Relaxed structures from a DFT study of an adlayer of SiH3 on Co/Si-terminated CoSi(100)

They can include metastable forms and reference structures, such as a clean host or a free molecule. Learned potentials proposed many of the starting structures, and made any amorphous part.

A slab (Co48H30Si58), relaxed in rev-vdW-DF2 with the first 48 atoms held:
136
Lattice="12.4992 0 0 -3.1248 9.3744 0 0 0 25" pbc="T T F"
Co 0 2.219 6
Co 6.25 2.219 6
Co 3.125 5.344 6
Co 9.374 5.344 6
Co 0 8.469 6
Co 6.25 8.469 6
Si 0.983 0 6.055
Si 7.232 0 6.055
Si 4.107 3.125 6.055
Si 10.357 3.125 6.055
Si 0.983 6.25 6.055
Si 7.232 6.25 6.055
Si 4.687 0.58 6.874
Si 10.937 0.58 6.874
Co 2.468 1.562 6.929
Co 8.718 1.562 6.929
Si 1.562 3.704 6.874
Si 7.812 3.704 6.874
Co -0.657 4.687 6.929
Co 5.593 4.687 6.929
Si -1.562 6.829 6.874
Si 4.687 6.829 6.874
Co 2.468 7.812 6.929
Co 8.718 7.812 6.929
Co 4.687 2.468 8.21
Co 10.937 2.468 8.21
Co 1.562 5.593 8.21
Co 7.812 5.593 8.21
Co -1.562 8.718 8.21
Co 4.687 8.718 8.21
Si 0.58 1.562 8.264
Si 6.829 1.562 8.264
Si 3.704 4.687 8.264
Si 9.954 4.687 8.264
Si 0.58 7.812 8.264
Si 6.829 7.812 8.264
Co 5.344 0 9.139
Co 11.594 0 9.139
Si 3.125 0.983 9.084
Si 9.374 0.983 9.084
Co 2.219 3.125 9.139
Co 8.469 3.125 9.139
Si 0 4.107 9.084
Si 6.25 4.107 9.084
Co -0.906 6.25 9.139
Co 5.344 6.25 9.139
Si 3.125 7.232 9.084
Si 9.374 7.232 9.084
Co 0.009 2.216 10.424
Co 6.251 2.231 10.408
Co 3.128 5.325 10.434
Co 9.373 5.334 10.437
Co -0.003 8.472 10.434
Co 6.274 8.482 10.414
Si 0.981 0.006 10.511
Si 7.242 0.027 10.464
Si 4.1 3.127 10.483
Si 10.358 3.122 10.481
Si 0.987 6.225 10.488
Si 7.233 6.246 10.502
Si 4.694 6.836 11.244
Si 4.693 0.568 11.289
Si 10.945 0.566 11.302
Si 1.554 3.664 11.325
Si 7.79 3.689 11.319
Co -0.619 4.668 11.347
Co 5.63 4.679 11.335
Si -1.562 6.833 11.263
Co 2.489 7.799 11.317
Co 2.441 1.537 11.426
Co 8.695 1.578 11.377
Co 8.728 7.81 11.364
Co 4.727 8.734 12.534
Co 4.674 2.445 12.564
Co 10.92 2.43 12.581
Si 3.759 4.629 12.749
Si 9.998 4.6 12.716
Co 1.581 5.494 12.675
Co 7.818 5.513 12.695
Si 0.671 7.742 12.701
Co -1.489 8.668 12.727
Si 0.553 1.578 12.835
Si 6.799 1.587 12.789
Si 6.827 7.799 12.787
Co -0.911 6.194 13.397
Co 5.337 6.223 13.379
Si 9.442 0.876 13.528
Si 9.356 7.133 13.471
Si 3.246 7.185 13.463
Co 2.263 9.288 13.506
Si 3.261 0.89 13.573
Co 2.163 3.092 13.604
Co 8.369 3.109 13.586
Co 8.465 9.294 13.567
Si -0.125 3.991 13.736
Si 6.079 4.052 13.736
H 6.131 0.416 14.746
H 12.076 0.616 14.849
Si -1.028 7.889 14.822
Si 8.493 5.125 14.867
Si 2.146 5.288 14.855
H -0.955 6.163 14.955
H 9.102 6.776 15.029
H 2.735 6.888 14.964
H 8.014 3.192 15.1
H 2.038 3.343 15.125
Si 2.292 1.704 15.513
Si 8.581 1.658 15.508
H 9.796 4.863 15.547
Si 5.373 6.917 15.453
H 3.4 5.057 15.628
H 6.883 7.581 15.648
H 0.439 7.879 15.557
Si 1.744 8.877 15.621
Si 7.944 8.802 15.683
H 1.093 5.564 15.884
H 4.655 8.14 15.932
H 7.362 0.999 16.047
H 0.984 1.145 15.966
H 5.319 1.98 15.961
Si 5.632 3.425 16.036
H 7.511 5.37 15.958
Si -0.453 3.681 16.145
H -1.762 8.1 16.099
H 11.244 2.449 16.394
H 2.534 7.989 16.536
H 10.277 0.325 16.575
H 4.224 0.432 16.587
H 8.876 8.134 16.646
H 3.009 2.165 16.733
H 9.297 2.258 16.664
H 4.478 4.059 16.724
H 5.515 6.091 16.702
H -1.108 4.832 16.844
H 0.812 3.449 16.918
H 6.787 3.539 16.985

A slab (Co48H30Si58), relaxed in rev-vdW-DF2 with the first 48 atoms held:
136
Lattice="12.4992 0 0 -3.1248 9.3744 0 0 0 25" pbc="T T F"
Co 0 2.219 6
Co 6.25 2.219 6
Co 3.125 5.344 6
Co 9.374 5.344 6
Co 0 8.469 6
Co 6.25 8.469 6
Si 0.983 0 6.055
Si 7.232 0 6.055
Si 4.107 3.125 6.055
Si 10.357 3.125 6.055
Si 0.983 6.25 6.055
Si 7.232 6.25 6.055
Si 4.687 0.58 6.874
Si 10.937 0.58 6.874
Co 2.468 1.562 6.929
Co 8.718 1.562 6.929
Si 1.562 3.704 6.874
Si 7.812 3.704 6.874
Co -0.657 4.687 6.929
Co 5.593 4.687 6.929
Si -1.562 6.829 6.874
Si 4.687 6.829 6.874
Co 2.468 7.812 6.929
Co 8.718 7.812 6.929
Co 4.687 2.468 8.21
Co 10.937 2.468 8.21
Co 1.562 5.593 8.21
Co 7.812 5.593 8.21
Co -1.562 8.718 8.21
Co 4.687 8.718 8.21
Si 0.58 1.562 8.264
Si 6.829 1.562 8.264
Si 3.704 4.687 8.264
Si 9.954 4.687 8.264
Si 0.58 7.812 8.264
Si 6.829 7.812 8.264
Co 5.344 0 9.139
Co 11.594 0 9.139
Si 3.125 0.983 9.084
Si 9.374 0.983 9.084
Co 2.219 3.125 9.139
Co 8.469 3.125 9.139
Si 0 4.107 9.084
Si 6.25 4.107 9.084
Co -0.906 6.25 9.139
Co 5.344 6.25 9.139
Si 3.125 7.232 9.084
Si 9.374 7.232 9.084
Co 0.003 2.227 10.416
Co 6.25 2.223 10.419
Co 3.133 5.348 10.427
Co 9.377 5.344 10.433
Co 0.009 8.475 10.42
Co 6.27 8.466 10.41
Si 0.973 0.005 10.487
Si 4.105 3.135 10.491
Si 10.358 3.133 10.497
Si 0.981 6.248 10.496
Si 7.231 6.239 10.498
Si 4.109 9.371 10.472
Si 4.697 0.586 11.284
Si 10.96 0.571 11.284
Co 8.721 1.543 11.313
Co 2.452 1.565 11.335
Si 1.576 3.662 11.303
Si 7.836 3.664 11.307
Si -1.547 6.817 11.308
Si 4.713 6.815 11.292
Co -0.656 4.682 11.381
Co 5.596 4.668 11.367
Co 2.459 7.804 11.384
Co 8.731 7.774 11.35
Co 4.697 2.46 12.633
Co 10.957 2.457 12.624
Co 1.582 5.49 12.619
Co 7.816 5.515 12.64
Co -1.547 8.712 12.588
Co 4.726 8.705 12.566
Si 6.856 1.507 12.814
Si 3.724 4.732 12.791
Si 9.966 4.753 12.796
Si 0.575 7.836 12.756
Si 6.849 7.807 12.784
Si 0.598 1.493 12.926
Si 9.466 0.814 13.42
Si 3.156 0.855 13.413
Co 8.542 2.901 13.549
Si 0.052 3.942 13.506
Si 6.331 3.947 13.508
Co 5.394 6.208 13.543
Si 3.258 7.199 13.529
Co 2.2 9.337 13.538
Co 8.444 9.284 13.465
Co 2.279 2.949 13.623
Co -0.816 6.245 13.589
Si 9.469 7.225 13.595
H 5.934 0.648 14.753
Si 1.079 5.984 14.81
Si 4.139 3.146 14.938
Si 10.321 3.159 14.945
Si 7.304 6.049 14.92
H 2.653 6.722 14.906
H -0.466 3.712 14.975
H 5.928 3.725 14.985
H 8.955 6.649 14.956
Si 7.99 2.182 15.723
H 4.147 4.438 15.666
H 10.203 4.434 15.703
H 7.239 7.311 15.725
H 1.066 7.466 15.741
Si 1.798 8.88 15.711
H 7.703 4.952 15.85
Si 8.408 9.258 15.799
H 4.571 2.086 15.883
H 10.693 2.104 15.918
Si 1.819 2.506 15.909
H 1.519 5.121 15.94
Si 4.931 6.585 15.873
Si -1.224 6.681 15.911
H 8.337 0.747 15.98
H 6.53 2.239 16.037
H -1.14 8.158 16.115
H 5.113 8.031 16.202
H 1.964 1.068 16.276
H -0.212 1.037 16.354
H 0.501 3.002 16.4
H 7.063 9.356 16.448
H 3.906 0.264 16.49
H 3.606 6.199 16.456
H 10.007 6.182 16.518
H 9.055 8.104 16.493
H 2.909 8.563 16.653
H 5.844 5.809 16.8
H 8.612 2.955 16.862
H 2.766 3.207 16.865
H -0.229 6.112 16.904

A slab (Co48H30Si58), relaxed in rev-vdW-DF2 with the first 48 atoms held:
136
Lattice="12.4992 0 0 -3.1248 9.3744 0 0 0 25" pbc="T T F"
Co 0 2.219 6
Co 6.25 2.219 6
Co 3.125 5.344 6
Co 9.374 5.344 6
Co 0 8.469 6
Co 6.25 8.469 6
Si 0.983 0 6.055
Si 7.232 0 6.055
Si 4.107 3.125 6.055
Si 10.357 3.125 6.055
Si 0.983 6.25 6.055
Si 7.232 6.25 6.055
Si 4.687 0.58 6.874
Si 10.937 0.58 6.874
Co 2.468 1.562 6.929
Co 8.718 1.562 6.929
Si 1.562 3.704 6.874
Si 7.812 3.704 6.874
Co -0.657 4.687 6.929
Co 5.593 4.687 6.929
Si -1.562 6.829 6.874
Si 4.687 6.829 6.874
Co 2.468 7.812 6.929
Co 8.718 7.812 6.929
Co 4.687 2.468 8.21
Co 10.937 2.468 8.21
Co 1.562 5.593 8.21
Co 7.812 5.593 8.21
Co -1.562 8.718 8.21
Co 4.687 8.718 8.21
Si 0.58 1.562 8.264
Si 6.829 1.562 8.264
Si 3.704 4.687 8.264
Si 9.954 4.687 8.264
Si 0.58 7.812 8.264
Si 6.829 7.812 8.264
Co 5.344 0 9.139
Co 11.594 0 9.139
Si 3.125 0.983 9.084
Si 9.374 0.983 9.084
Co 2.219 3.125 9.139
Co 8.469 3.125 9.139
Si 0 4.107 9.084
Si 6.25 4.107 9.084
Co -0.906 6.25 9.139
Co 5.344 6.25 9.139
Si 3.125 7.232 9.084
Si 9.374 7.232 9.084
Co 0.007 2.227 10.411
Co 6.256 2.227 10.411
Co 3.125 5.334 10.436
Co 9.374 5.334 10.436
Co 0.017 8.481 10.41
Co 6.266 8.481 10.41
Si 0.985 0.016 10.479
Si 7.235 0.016 10.479
Si 4.103 3.124 10.485
Si 10.353 3.124 10.485
Si 0.983 6.236 10.51
Si 7.232 6.236 10.51
Si 4.7 0.557 11.296
Si 10.95 0.557 11.296
Si 1.545 3.683 11.332
Si 7.794 3.683 11.332
Co -0.615 4.665 11.338
Co 5.635 4.665 11.337
Si -1.559 6.827 11.256
Si 4.691 6.828 11.256
Co 2.447 1.567 11.383
Co 8.696 1.567 11.383
Co 2.464 7.79 11.359
Co 8.713 7.79 11.359
Co -1.517 8.715 12.545
Co 4.733 8.715 12.545
Co 4.675 2.426 12.569
Co 10.925 2.425 12.569
Si 3.766 4.617 12.743
Si 10.016 4.616 12.744
Co 1.595 5.512 12.701
Co 7.844 5.511 12.701
Si 0.558 1.568 12.809
Si 6.807 1.568 12.809
Si 0.605 7.779 12.795
Si 6.854 7.779 12.795
Co -0.884 6.201 13.382
Co 5.365 6.202 13.382
Si 3.226 0.854 13.521
Si 9.474 0.855 13.521
Si 3.255 7.162 13.509
Si 9.505 7.162 13.509
Co 2.266 9.261 13.527
Co 8.514 9.261 13.527
Co 2.128 3.106 13.588
Co 8.377 3.105 13.588
Si -0.165 4.02 13.768
Si 6.083 4.022 13.768
H 6.003 0.516 14.768
H 12.24 0.525 14.769
Si 2.231 5.147 14.872
Si 8.481 5.145 14.872
H 2.8 6.784 15.035
H 9.051 6.782 15.036
H 1.862 3.201 15.116
H 8.098 3.196 15.114
Si -0.792 6.948 15.436
Si 5.458 6.946 15.436
Si 2.363 1.635 15.494
Si 8.615 1.637 15.496
H 3.545 4.907 15.532
H 9.794 4.903 15.533
Si 1.79 8.758 15.647
Si 8.038 8.757 15.647
H 0.776 7.481 15.654
H 7.026 7.479 15.653
H -1.41 8.24 15.86
H 4.839 8.238 15.86
H 1.13 1 16.026
H 7.386 1 16.034
H 1.246 5.319 15.977
H 7.496 5.318 15.978
H 5.296 1.949 16.064
H 11.544 1.951 16.069
Si -0.561 3.383 16.103
Si 5.685 3.382 16.101
H 4.039 0.238 16.505
H 10.285 0.236 16.504
H 9.37 2.198 16.648
H 2.775 8.194 16.625
H 9.024 8.196 16.626
H 3.116 2.189 16.651
H -0.757 6.139 16.702
H 5.494 6.136 16.702
H 4.622 4.08 16.872
H 10.879 4.086 16.875
H 0.659 3.432 16.971
H 6.903 3.434 16.972

A slab (Co48H30Si58), relaxed in rev-vdW-DF2 with the first 48 atoms held:
136
Lattice="12.4992 0 0 -3.1248 9.3744 0 0 0 25" pbc="T T F"
Co 0 2.219 6
Co 6.25 2.219 6
Co 3.125 5.344 6
Co 9.374 5.344 6
Co 0 8.469 6
Co 6.25 8.469 6
Si 0.983 0 6.055
Si 7.232 0 6.055
Si 4.107 3.125 6.055
Si 10.357 3.125 6.055
Si 0.983 6.25 6.055
Si 7.232 6.25 6.055
Si 4.687 0.58 6.874
Si 10.937 0.58 6.874
Co 2.468 1.562 6.929
Co 8.718 1.562 6.929
Si 1.562 3.704 6.874
Si 7.812 3.704 6.874
Co -0.657 4.687 6.929
Co 5.593 4.687 6.929
Si -1.562 6.829 6.874
Si 4.687 6.829 6.874
Co 2.468 7.812 6.929
Co 8.718 7.812 6.929
Co 4.687 2.468 8.21
Co 10.937 2.468 8.21
Co 1.562 5.593 8.21
Co 7.812 5.593 8.21
Co -1.562 8.718 8.21
Co 4.687 8.718 8.21
Si 0.58 1.562 8.264
Si 6.829 1.562 8.264
Si 3.704 4.687 8.264
Si 9.954 4.687 8.264
Si 0.58 7.812 8.264
Si 6.829 7.812 8.264
Co 5.344 0 9.139
Co 11.594 0 9.139
Si 3.125 0.983 9.084
Si 9.374 0.983 9.084
Co 2.219 3.125 9.139
Co 8.469 3.125 9.139
Si 0 4.107 9.084
Si 6.25 4.107 9.084
Co -0.906 6.25 9.139
Co 5.344 6.25 9.139
Si 3.125 7.232 9.084
Si 9.374 7.232 9.084
Co -0.003 2.208 10.441
Co 6.247 2.208 10.441
Co 3.126 5.348 10.416
Co 9.376 5.348 10.416
Co -0.017 8.453 10.448
Co 6.233 8.453 10.448
Si 4.108 3.128 10.493
Si 10.358 3.127 10.494
Si 0.983 6.265 10.481
Si 7.233 6.266 10.481
Si -2.144 9.347 10.502
Si 4.106 9.347 10.502
Si 1.565 3.722 11.241
Si 7.815 3.723 11.241
Si 4.678 0.603 11.266
Si 10.928 0.603 11.267
Co 2.5 1.54 11.327
Co 8.75 1.541 11.326
Si -1.583 6.782 11.325
Si 4.666 6.783 11.324
Co 2.501 7.825 11.349
Co 8.751 7.825 11.35
Co -0.685 4.686 11.37
Co 5.564 4.686 11.369
Co 1.584 5.623 12.589
Co 7.834 5.623 12.588
Si 0.63 1.474 12.734
Si 6.88 1.475 12.734
Si 0.605 7.76 12.716
Si 6.855 7.761 12.716
Co 4.695 2.476 12.752
Co 10.945 2.476 12.752
Si 3.679 4.675 12.812
Si 9.929 4.676 12.812
Co -1.586 8.519 12.751
Co 4.664 8.52 12.75
Co 5.277 0.025 13.412
Co 11.527 0.024 13.413
Co 2.172 3.054 13.381
Co 8.421 3.055 13.38
Si 0.124 3.984 13.391
Si 6.373 3.985 13.39
Si 3.034 0.913 13.52
Si 9.283 0.914 13.519
Co -0.832 6.061 13.733
Co 5.418 6.063 13.731
Si 2.905 7.253 13.761
Si 9.153 7.253 13.764
H 4.201 5.491 14.434
H 10.451 5.491 14.435
Si 5.18 1.718 14.926
Si 11.427 1.717 14.926
Si -0.848 8.142 14.908
Si 5.402 8.143 14.907
H 5.302 0.021 14.969
H 11.552 0.021 14.969
H 2.694 0.623 15.022
H 8.942 0.625 15.022
Si 2.153 3.438 15.536
Si 8.404 3.45 15.532
H 0.197 2.028 15.645
H 6.448 2.028 15.646
H 0.466 8.181 15.617
H 6.715 8.183 15.617
Si -0.483 5.225 15.788
Si 5.767 5.23 15.786
H 4.138 1.817 16.003
H 10.386 1.815 16.003
H 7.126 4.374 16.05
H 9.287 4.546 16.04
H -1.836 8.498 15.974
H 4.413 8.496 15.974
H 0.874 4.364 16.052
H 3.04 4.525 16.054
H -1.294 4.038 16.198
H 4.958 4.043 16.199
Si 2.655 7.13 16.189
Si 8.906 7.136 16.196
H 1.45 6.348 16.534
H 7.7 6.357 16.549
H 2.036 2.463 16.676
H 8.293 2.483 16.679
H 2.462 8.465 16.841
H 8.714 8.475 16.838
H 3.757 6.434 16.921
H 10.009 6.445 16.931
H -0.427 6.062 17.025
H 5.825 6.069 17.022

A slab (Co48H36Si60), relaxed in rev-vdW-DF2 with the first 48 atoms held:
144
Lattice="12.4992 0 0 -3.1248 9.3744 0 0 0 25" pbc="T T F"
Co 0 2.219 6
Co 6.25 2.219 6
Co 3.125 5.344 6
Co 9.374 5.344 6
Co 0 8.469 6
Co 6.25 8.469 6
Si 0.983 0 6.055
Si 7.232 0 6.055
Si 4.107 3.125 6.055
Si 10.357 3.125 6.055
Si 0.983 6.25 6.055
Si 7.232 6.25 6.055
Si 4.687 0.58 6.874
Si 10.937 0.58 6.874
Co 2.468 1.562 6.929
Co 8.718 1.562 6.929
Si 1.562 3.704 6.874
Si 7.812 3.704 6.874
Co -0.657 4.687 6.929
Co 5.593 4.687 6.929
Si -1.562 6.829 6.874
Si 4.687 6.829 6.874
Co 2.468 7.812 6.929
Co 8.718 7.812 6.929
Co 4.687 2.468 8.21
Co 10.937 2.468 8.21
Co 1.562 5.593 8.21
Co 7.812 5.593 8.21
Co -1.562 8.718 8.21
Co 4.687 8.718 8.21
Si 0.58 1.562 8.264
Si 6.829 1.562 8.264
Si 3.704 4.687 8.264
Si 9.954 4.687 8.264
Si 0.58 7.812 8.264
Si 6.829 7.812 8.264
Co 5.344 0 9.139
Co 11.594 0 9.139
Si 3.125 0.983 9.084
Si 9.374 0.983 9.084
Co 2.219 3.125 9.139
Co 8.469 3.125 9.139
Si 0 4.107 9.084
Si 6.25 4.107 9.084
Co -0.906 6.25 9.139
Co 5.344 6.25 9.139
Si 3.125 7.232 9.084
Si 9.374 7.232 9.084
Co 0.01 2.242 10.418
Co 6.249 2.223 10.423
Co 3.123 5.341 10.421
Co 9.398 5.356 10.413
Co 0.024 8.479 10.416
Co 6.241 8.482 10.406
Si 0.977 0.004 10.48
Si 7.223 0.012 10.494
Si 4.095 3.106 10.516
Si 10.355 3.146 10.499
Si 7.222 6.242 10.483
Si 0.981 6.25 10.503
Si 10.937 0.582 11.248
Si 4.7 0.556 11.307
Co 8.728 1.563 11.346
Si 1.592 3.672 11.327
Si 7.83 3.681 11.307
Co 5.588 4.623 11.347
Si -1.545 6.794 11.32
Si 4.696 6.829 11.257
Co 8.721 7.762 11.317
Co 2.454 1.551 11.39
Co -0.648 4.685 11.387
Co 2.468 7.794 11.39
Co 7.856 5.545 12.531
Co -1.55 8.665 12.525
Co 4.696 2.355 12.649
Co 10.948 2.462 12.614
Co 1.588 5.521 12.635
Co 4.691 8.737 12.62
Si 0.597 1.549 12.821
Si 6.885 1.64 12.781
Si 3.742 4.64 12.84
Si 9.977 4.765 12.84
Si 6.867 7.807 12.815
Si 0.585 7.869 12.786
Co 5.417 6.209 13.326
Co 8.505 9.303 13.319
Si 9.489 0.822 13.528
Si 0.04 3.965 13.529
Si 3.277 7.051 13.51
Si 3.078 0.851 13.599
Co 8.533 3.05 13.583
Si 6.385 4.127 13.613
Co -0.807 6.21 13.632
Si 9.453 7.216 13.619
Co 2.295 9.324 13.579
Co 2.237 3.043 13.709
H 5.126 1.437 14.086
Si 1.127 6.043 14.807
H 8.713 6.677 14.817
H 2.637 0.324 14.935
Si 10.396 2.986 14.908
H 5.721 3.743 14.894
Si 4.291 9.264 14.88
H 9.116 0.44 15.039
H -0.456 3.625 14.99
H 2.819 6.729 15.005
H 0.244 1.414 15.471
Si 3.579 3.554 15.535
H 4.056 4.966 15.54
Si 6.13 6.497 15.497
Si 8.999 9.296 15.476
H 0.99 7.527 15.714
H 6.793 7.849 15.666
H 7.197 1.045 15.794
H 10.768 1.853 15.799
H 10.347 4.167 15.823
H 7.315 5.622 15.76
H 4.583 8.117 15.78
Si 1.757 8.904 15.752
Si 1.447 2.432 15.884
H -2.195 8.659 15.855
H 4.559 2.551 16.034
Si 8.026 3.167 15.991
H 1.501 5.273 16.024
Si -1.289 6.279 16.023
H 6.616 2.882 16.398
H 9.768 6.179 16.401
H 3.974 0.404 16.547
H 2.155 1.438 16.744
H 0.556 3.265 16.744
H 8.398 4.429 16.691
H -0.804 7.529 16.699
H 8.826 2.139 16.753
H 2.701 3.644 16.81
H -0.616 5.203 16.835
H 2.766 8.457 16.773
Si 4.987 6.13 17.548
H 3.511 6.366 17.54
H 9.603 0.152 17.591
Si 7.948 9.287 17.59
H 5.215 4.712 17.976
H 8.245 7.957 18.205
H 11.745 0.982 18.399
H 5.587 7.029 18.585

A slab (Co48H36Si60), relaxed in rev-vdW-DF2 with the first 48 atoms held:
144
Lattice="12.4992 0 0 -3.1248 9.3744 0 0 0 25" pbc="T T F"
Co 0 2.219 6
Co 6.25 2.219 6
Co 3.125 5.344 6
Co 9.374 5.344 6
Co 0 8.469 6
Co 6.25 8.469 6
Si 0.983 0 6.055
Si 7.232 0 6.055
Si 4.107 3.125 6.055
Si 10.357 3.125 6.055
Si 0.983 6.25 6.055
Si 7.232 6.25 6.055
Si 4.687 0.58 6.874
Si 10.937 0.58 6.874
Co 2.468 1.562 6.929
Co 8.718 1.562 6.929
Si 1.562 3.704 6.874
Si 7.812 3.704 6.874
Co -0.657 4.687 6.929
Co 5.593 4.687 6.929
Si -1.562 6.829 6.874
Si 4.687 6.829 6.874
Co 2.468 7.812 6.929
Co 8.718 7.812 6.929
Co 4.687 2.468 8.21
Co 10.937 2.468 8.21
Co 1.562 5.593 8.21
Co 7.812 5.593 8.21
Co -1.562 8.718 8.21
Co 4.687 8.718 8.21
Si 0.58 1.562 8.264
Si 6.829 1.562 8.264
Si 3.704 4.687 8.264
Si 9.954 4.687 8.264
Si 0.58 7.812 8.264
Si 6.829 7.812 8.264
Co 5.344 0 9.139
Co 11.594 0 9.139
Si 3.125 0.983 9.084
Si 9.374 0.983 9.084
Co 2.219 3.125 9.139
Co 8.469 3.125 9.139
Si 0 4.107 9.084
Si 6.25 4.107 9.084
Co -0.906 6.25 9.139
Co 5.344 6.25 9.139
Si 3.125 7.232 9.084
Si 9.374 7.232 9.084
Co 0.003 2.219 10.424
Co 6.253 2.219 10.424
Co 3.128 5.344 10.424
Co 9.378 5.344 10.424
Co 0.003 8.469 10.424
Co 6.253 8.469 10.424
Si 4.103 3.12 10.487
Si 10.353 3.12 10.487
Si 0.978 6.245 10.487
Si 7.228 6.245 10.487
Si -2.146 9.369 10.487
Si 4.103 9.369 10.487
Si 4.715 0.55 11.305
Si 10.965 0.55 11.305
Si 1.59 3.675 11.305
Si 7.84 3.674 11.305
Si -1.534 6.799 11.305
Si 4.716 6.799 11.305
Co 2.483 1.529 11.356
Co 8.733 1.529 11.356
Co -0.642 4.654 11.356
Co 5.608 4.654 11.356
Co 2.483 7.778 11.356
Co 8.732 7.779 11.357
Co 4.695 2.438 12.621
Co 10.944 2.438 12.621
Co 1.57 5.562 12.621
Co 7.82 5.562 12.621
Co -1.555 8.688 12.621
Co 4.695 8.687 12.621
Si 0.586 1.592 12.751
Si 6.835 1.592 12.751
Si 3.711 4.717 12.751
Si 9.96 4.716 12.751
Si 0.586 7.842 12.751
Si 6.836 7.842 12.751
Si 3.221 0.838 13.527
Si 9.47 0.838 13.528
Co 2.267 3.037 13.52
Co 8.516 3.036 13.52
Si 0.096 3.962 13.528
Si 6.346 3.962 13.527
Co -0.859 6.161 13.52
Co 5.392 6.161 13.52
Si 3.222 7.088 13.527
Si 9.471 7.088 13.527
Co 2.266 9.286 13.519
Co 8.516 9.287 13.52
Si 4.157 3.048 14.83
Si 10.406 3.047 14.831
Si 1.033 6.172 14.829
Si 7.283 6.172 14.829
Si -2.093 9.297 14.83
Si 4.156 9.297 14.831
H 2.764 0.511 14.969
H 9.01 0.508 14.968
H -0.364 3.632 14.968
H 5.89 3.635 14.969
H 2.764 6.76 14.969
H 9.012 6.762 14.969
H 0.954 1.358 15.258
H 7.2 1.358 15.258
H 4.079 4.483 15.258
H 10.324 4.481 15.26
H 0.953 7.607 15.255
H 7.203 7.607 15.257
H 4.587 2.172 15.956
H 10.834 2.17 15.958
H 1.463 5.297 15.956
H 7.711 5.294 15.954
H -1.662 8.422 15.957
H 4.584 8.422 15.959
Si 1.954 2.883 16.149
Si -1.172 6.005 16.146
Si 5.079 6.006 16.148
Si 1.952 9.129 16.15
Si 8.203 9.133 16.149
Si 8.201 2.879 16.15
H 0.531 3.085 16.542
H 6.778 3.082 16.544
H 3.656 6.208 16.542
H 9.905 6.209 16.541
H 0.529 9.332 16.544
H 6.779 9.332 16.542
H 2.402 1.624 16.827
H 8.649 1.621 16.828
H -0.723 4.747 16.825
H 5.528 4.748 16.827
H 2.4 7.871 16.828
H 8.651 7.873 16.825
H 5.82 0.83 16.91
H 12.072 0.833 16.909
H 2.7 3.957 16.909
H 8.945 3.955 16.91
H -0.425 7.08 16.904
H 5.824 7.081 16.907
